Relaxed surfaces of Bi8MoIn3Nb4O28 (P1)

Miller indices refer to the conventional cell with roughly a = 7.5 Å, b = 7.6 Å, c = 10.7 Å, alpha = 90.0°, beta = 90.0°, gamma = 90.0°. A slab's termination, or an adsorbate's site, needn't be the most stable one. Unless it was free, the lattice is the bulk crystal's, which may come from another functional.

A (010) slab (16 Bi, 6 In, 2 Mo, 8 Nb and 56 O atoms, net moment 6 μB), relaxed in r2SCAN with the first 44 atoms held:
88
Lattice="7.6478 0 0 0.0814 10.7929 0 0 0 30.9351" pbc="T T F"
Nb 0.054 5.298 11.829
O 5.315 9.379 11.916
Bi 3.569 5.675 11.957
O 2.443 9.505 12.035
O 1.617 6.627 12.103
O 6.406 6.901 12.063
Bi 5.561 2.55 13.145
O 7.386 1.417 13.248
O 3.935 7.199 13.442
O 3.874 0.638 13.532
In 1.962 8.123 13.607
Mo 5.802 8.162 13.613
O 0.083 4.889 13.694
O 7.707 9.079 13.766
O 3.572 4.037 13.987
Bi 1.748 2.921 14.077
O 6.356 6.872 15.079
O 5.445 9.634 15.067
O 2.614 9.421 15.225
Bi 7.406 10.612 15.276
Nb 3.866 0.184 15.397
O 1.528 6.859 15.428
O 2.398 1.49 15.692
Nb 7.6 5.613 15.667
Bi 4.079 5.224 15.792
O 5.278 1.355 15.856
O 1.258 4.035 15.866
O 6.068 4.318 15.949
Bi 2.105 8.317 17.018
O 0.256 9.424 17.093
O 3.791 3.708 17.274
In 5.735 2.769 17.419
O 3.86 10.285 17.393
In 1.905 2.746 17.486
O 7.609 1.804 17.608
O 7.512 6.113 17.552
O 4.103 6.829 17.802
Bi 5.936 7.975 17.895
O 2.221 1.25 18.983
O 5.046 1.509 19.038
O 1.411 4.159 19.019
Bi 0.28 0.29 19.129
O 6.211 4.045 19.223
Nb 3.845 10.698 19.258
O 7.161 6.133 6.705
O 1.331 3.859 7.989
Nb 0.232 5.414 8.105
Bi 4.027 5.051 8.16
O 1.82 6.61 8.293
O 6.079 4.342 8.445
O 3.781 3.314 9.335
In 1.787 2.709 9.686
O 3.861 10.005 9.714
O 7.563 1.705 9.8
In 5.803 2.792 9.807
Bi 2.163 8.095 9.772
O 7.416 6.136 9.938
O 4.143 6.339 9.882
O 0.276 9.038 9.902
Bi 6.06 7.963 10.175
O 2.216 1.185 11.103
O 1.42 4.169 11.203
O 5.071 1.464 11.305
Bi 0.292 0.211 11.396
Nb 3.88 10.633 11.421
O 6.216 4.01 11.563
Nb 0.069 5.302 19.704
O 5.209 9.343 19.659
Bi 3.567 5.783 19.765
O 6.389 6.878 19.766
O 2.351 9.615 19.77
O 1.578 6.651 20.083
Bi 5.507 2.716 20.844
O 3.839 0.818 21.119
O 7.427 1.052 21.237
O 3.643 3.818 21.164
O 3.952 7.34 21.222
Mo 5.839 8.256 21.261
Bi 1.8 2.775 21.357
O 0.123 4.533 21.387
In 2.069 8.322 21.446
O 7.709 8.785 21.871
O 5.386 9.699 22.558
Nb 3.689 0.353 22.947
O 2.693 9.605 23.02
Bi 7.191 10.702 23.058
O 2.357 1.706 23.166
O 5.227 1.102 23.72
